Relaxed crystal structures

Rh2SbTe (P-6m2), relaxed in r2SCAN+rVV10:
{"group": "P-6m2", "cell": {"a": 3.988, "c": 5.615}, "sites": [["Rh", "2g", 0, 0, 0.2472], ["Sb", "1c", "1/3", "2/3", 0], ["Te", "1f", "2/3", "1/3", 0.5]]}

TiRuTe (F-43m), relaxed in r2SCAN+rVV10:
{"group": "F-43m", "cell": {"a": 6.084}, "sites": [["Ti", "4a", 0, 0, 0], ["Te", "4b", 0.5, 0.5, 0.5], ["Ru", "4c", 0.25, 0.25, 0.25]]}

Sc2Pt2SnTe (P-4m2), relaxed in r2SCAN+rVV10:
{"group": "P-4m2", "cell": {"a": 4.499, "c": 6.33}, "sites": [["Sn", "1a", 0, 0, 0], ["Te", "1c", 0.5, 0.5, 0.5], ["Sc", "1b", 0.5, 0.5, 0], ["Sc", "1d", 0, 0, 0.5], ["Pt", "2g", 0, 0.5, 0.2484]]}

LiPd2ScTe2 (I-42d), relaxed in r2SCAN+rVV10:
{"group": "I-42d", "cell": {"a": 6.304, "c": 12.593}, "sites": [["Li", "4a", 0, 0, 0], ["Sc", "4b", 0, 0, 0.5], ["Pd", "8d", 0.263, 0.25, 0.125], ["Te", "8c", 0, 0, 0.2457]]}

LiPd2ScTe2 (R-3m), relaxed in r2SCAN+rVV10:
{"group": "R-3m", "cell": {"a": 4.463, "c": 21.82}, "sites": [["Sc", "3a", 0, 0, 0], ["Li", "3b", 0, 0, 0.5], ["Te", "6c", 0, 0, 0.2419], ["Pd", "6c", 0, 0, 0.377]]}

LiPd2ScTe2 (P-4m2), relaxed in r2SCAN+rVV10:
{"group": "P-4m2", "cell": {"a": 4.495, "c": 6.201}, "sites": [["Sc", "1a", 0, 0, 0], ["Li", "1c", 0.5, 0.5, 0.5], ["Te", "1b", 0.5, 0.5, 0], ["Te", "1d", 0, 0, 0.5], ["Pd", "2g", 0, 0.5, 0.2393]]}
